Relaxed point defects in Sr2B2O5 (P21/c)

Each is one defect in a periodic cell, named by the atoms that it adds and removes. Nearby atoms may have rearranged, and its site needn't be the most stable one. Unless it was free, the lattice is the bulk crystal's, which may come from another functional.

One B vacancy (B15O40Sr16, net moment 1 μB), relaxed in r2SCAN:
71
Lattice="7.768 -5.3369 -0.0091 7.768 5.3369 -0.0091 14.957 0 11.8451" pbc="T T T"
O 1.937 -0.533 0.143
O 8.85 -3.698 0.838
O 8.847 1.666 0.918
B 8.929 0.319 1.013
B 8.974 -5.034 1.05
B 12.85 0.435 1.101
B 5.097 0.41 1.151
Sr 6.759 -2.356 1.523
Sr 10.657 -2.123 1.508
O 12.385 1.589 1.642
O 12.706 -0.752 1.728
O 4.683 1.593 1.684
Sr 6.829 3.019 1.679
O 4.911 -0.761 1.799
O 8.5 -0.478 2.028
Sr 10.588 3.201 1.983
O 16.259 -0.382 2.109
O 14.46 2.201 3.862
Sr 12.491 -4.797 4.043
O 14.649 -3.239 3.965
O 10.664 -2.872 3.968
O 10.958 -1.567 3.998
Sr 12.498 0.494 3.997
O 10.391 1.878 4.242
O 18.342 -1.055 4.318
Sr 8.541 0.028 4.442
Sr 16.334 0.646 4.459
B 14.145 -2.415 4.925
B 17.949 -2.262 4.853
B 13.99 2.947 4.905
O 14.274 -1.06 4.999
O 14.058 4.292 5.03
O 16.755 3.154 5.814
O 13.348 -3.161 5.873
O 13.312 2.122 5.862
O 17.25 -2.139 6.073
O 16.355 -4.301 6.755
B 16.457 -2.96 6.939
B 16.302 2.491 6.917
O 16.266 1.092 6.954
B 12.532 2.265 7.048
B 20.312 2.295 7.026
Sr 14.243 -0.312 7.468
Sr 22.006 -0.27 7.469
O 12.081 1.086 7.549
O 19.851 1.114 7.517
O 20.136 -1.892 7.677
O 20.127 3.46 7.686
Sr 18.025 4.765 7.782
O 15.89 -2.234 7.944
Sr 18.042 -0.477 7.866
O 15.917 3.253 8.014
O 14.262 0.457 9.827
O 21.992 0.511 9.821
Sr 19.854 -3.173 9.904
Sr 19.914 2.177 9.938
O 25.543 0.77 9.982
Sr 23.677 -2.994 10.223
O 18.047 -1.56 10.232
O 17.845 0.803 10.179
O 25.871 -1.57 10.311
Sr 23.69 2.384 10.299
B 25.361 -0.366 10.681
B 17.643 -0.386 10.785
B 21.499 -0.259 10.828
B 21.518 5.081 10.855
O 21.594 -1.606 10.951
O 21.618 3.744 11.05
O 24.523 -0.45 11.824
O 20.783 0.538 11.791
O 28.548 0.593 11.752
